Relaxed surfaces of CoPtPd (P3m1)

Miller indices refer to the conventional cell with roughly a = 2.7 Å, c = 6.5 Å. A slab's termination, or an adsorbate's site, needn't be the most stable one. Unless it was free, the lattice is the bulk crystal's, which may come from another functional.

A (0001) slab (4 Co, 4 Pd and 4 Pt atoms), relaxed in RPBE with the first 6 atoms held:
12
Lattice="2.7545 0 0 -1.3772 2.3854 0 0 0 38.4711" pbc="T T F"
Pt 1.377 0.795 5.896
Co 0 0 8.003
Pd 0 1.59 10.114
Pt 1.377 0.795 12.547
Co 0 0 14.664
Pd 0 1.59 16.769
Pt 1.377 0.795 19.206
Co 0 0 21.32
Pd 0 1.59 23.437
Pt 1.377 0.795 25.871
Co 0 0 27.991
Pd 0 1.59 30.087

A (0001) slab with O added as an adsorbate (28 Co, 1 O, 28 Pd and 28 Pt atoms, net moment 0.2 μB), relaxed in RPBE with the first 42 atoms held:
85
Lattice="-1.3772 7.1563 0 -6.8861 2.3854 0 0 0 38.4711" pbc="T T F"
Pt -1.377 0.795 5.896
Pt -5.509 3.181 5.896
Pt -2.754 3.181 5.896
Pt -6.886 5.566 5.896
Pt -4.132 5.566 5.896
Pt -1.377 5.566 5.896
Pt -5.509 7.951 5.896
Co 0 0 8.003
Co -4.132 2.385 8.003
Co -1.377 2.385 8.003
Co -5.509 4.771 8.003
Co -2.754 4.771 8.003
Co -6.886 7.156 8.003
Co -4.132 7.156 8.003
Pd -2.754 1.59 10.114
Pd -6.886 3.976 10.114
Pd -4.132 3.976 10.114
Pd -1.377 3.976 10.114
Pd -5.509 6.361 10.114
Pd -2.754 6.361 10.114
Pd -6.886 8.747 10.114
Pt -1.377 0.795 12.547
Pt -5.509 3.181 12.547
Pt -2.754 3.181 12.547
Pt -6.886 5.566 12.547
Pt -4.132 5.566 12.547
Pt -1.377 5.566 12.547
Pt -5.509 7.951 12.547
Co 0 0 14.664
Co -4.132 2.385 14.664
Co -1.377 2.385 14.664
Co -5.509 4.771 14.664
Co -2.754 4.771 14.664
Co -6.886 7.156 14.664
Co -4.132 7.156 14.664
Pd -2.754 1.59 16.769
Pd -6.886 3.976 16.769
Pd -4.132 3.976 16.769
Pd -1.377 3.976 16.769
Pd -5.509 6.361 16.769
Pd -2.754 6.361 16.769
Pd -6.886 8.747 16.769
Pt -1.369 0.79 19.203
Pt -5.5 3.176 19.205
Pt -2.746 3.176 19.205
Pt -6.878 5.561 19.199
Pt -4.123 5.561 19.205
Pt -1.369 5.561 19.205
Pt -5.501 7.947 19.202
Co -6.881 2.385 21.321
Co -4.119 2.374 21.319
Co -1.354 2.374 21.321
Co -5.508 4.772 21.319
Co -2.741 4.766 21.32
Co -6.871 7.14 21.318
Co -4.124 7.154 21.321
Pd -2.738 1.584 23.434
Pd -6.869 3.965 23.438
Pd -4.117 3.967 23.432
Pd -1.362 3.968 23.433
Pd -5.494 6.353 23.436
Pd -2.741 6.352 23.434
Pd -6.871 8.737 23.43
Pt -1.358 0.784 25.878
Pt -5.49 3.169 25.868
Pt -2.735 3.17 25.869
Pt -6.867 5.554 25.872
Pt -4.113 5.556 25.869
Pt -1.359 5.556 25.869
Pt -5.488 7.942 25.868
Co -4.078 2.367 27.994
Co -1.36 2.378 27.991
Co -5.512 4.727 27.994
Co -2.748 4.797 27.995
Co -6.863 7.15 27.985
Co -4.117 7.141 27.99
Co -8.234 9.527 27.991
Pd -2.741 1.579 30.143
Pd -6.859 3.97 30.144
Pd -4.109 3.963 30.058
Pd -1.359 3.984 30.066
Pd -5.501 6.333 30.067
Pd -2.727 6.341 30.144
Pd -6.843 8.728 30.07
O -1.357 0.783 31.462

A (0001) slab (28 Co, 28 Pd and 28 Pt atoms, net moment 0.1 μB), relaxed in RPBE with the first 42 atoms held:
84
Lattice="-1.3772 7.1563 0 -6.8861 2.3854 0 0 0 38.4711" pbc="T T F"
Pt -1.377 0.795 5.896
Pt -5.509 3.181 5.896
Pt -2.754 3.181 5.896
Pt -6.886 5.566 5.896
Pt -4.132 5.566 5.896
Pt -1.377 5.566 5.896
Pt -5.509 7.951 5.896
Co 0 0 8.003
Co -4.132 2.385 8.003
Co -1.377 2.385 8.003
Co -5.509 4.771 8.003
Co -2.754 4.771 8.003
Co -6.886 7.156 8.003
Co -4.132 7.156 8.003
Pd -2.754 1.59 10.114
Pd -6.886 3.976 10.114
Pd -4.132 3.976 10.114
Pd -1.377 3.976 10.114
Pd -5.509 6.361 10.114
Pd -2.754 6.361 10.114
Pd -6.886 8.747 10.114
Pt -1.377 0.795 12.547
Pt -5.509 3.181 12.547
Pt -2.754 3.181 12.547
Pt -6.886 5.566 12.547
Pt -4.132 5.566 12.547
Pt -1.377 5.566 12.547
Pt -5.509 7.951 12.547
Co 0 0 14.664
Co -4.132 2.385 14.664
Co -1.377 2.385 14.664
Co -5.509 4.771 14.664
Co -2.754 4.771 14.664
Co -6.886 7.156 14.664
Co -4.132 7.156 14.664
Pd -2.754 1.59 16.769
Pd -6.886 3.976 16.769
Pd -4.132 3.976 16.769
Pd -1.377 3.976 16.769
Pd -5.509 6.361 16.769
Pd -2.754 6.361 16.769
Pd -6.886 8.747 16.769
Pt -1.377 0.795 19.205
Pt -5.509 3.181 19.204
Pt -2.754 3.18 19.204
Pt -6.886 5.566 19.204
Pt -4.131 5.566 19.204
Pt -1.377 5.566 19.204
Pt -5.509 7.951 19.204
Co -6.885 2.386 21.32
Co -4.132 2.385 21.319
Co -1.376 2.386 21.32
Co -5.51 4.772 21.319
Co -2.753 4.77 21.319
Co -6.886 7.155 21.319
Co -4.133 7.156 21.32
Pd -2.756 1.591 23.434
Pd -6.888 3.977 23.434
Pd -4.133 3.977 23.434
Pd -1.379 3.977 23.435
Pd -5.511 6.362 23.436
Pd -2.756 6.362 23.434
Pd -6.887 8.748 23.435
Pt -1.378 0.796 25.873
Pt -5.511 3.182 25.872
Pt -2.756 3.18 25.872
Pt -6.887 5.567 25.874
Pt -4.132 5.567 25.872
Pt -1.378 5.567 25.873
Pt -5.51 7.952 25.873
Co 0 0.001 27.991
Co -4.135 2.388 27.991
Co -1.38 2.385 27.991
Co -5.507 4.771 27.99
Co -2.756 4.769 27.991
Co -6.886 7.158 27.991
Co -4.131 7.156 27.991
Pd -2.759 1.593 30.086
Pd -6.889 3.978 30.086
Pd -4.135 3.978 30.092
Pd -1.381 3.978 30.09
Pd -5.513 6.364 30.09
Pd -2.758 6.363 30.086
Pd -6.89 8.749 30.091
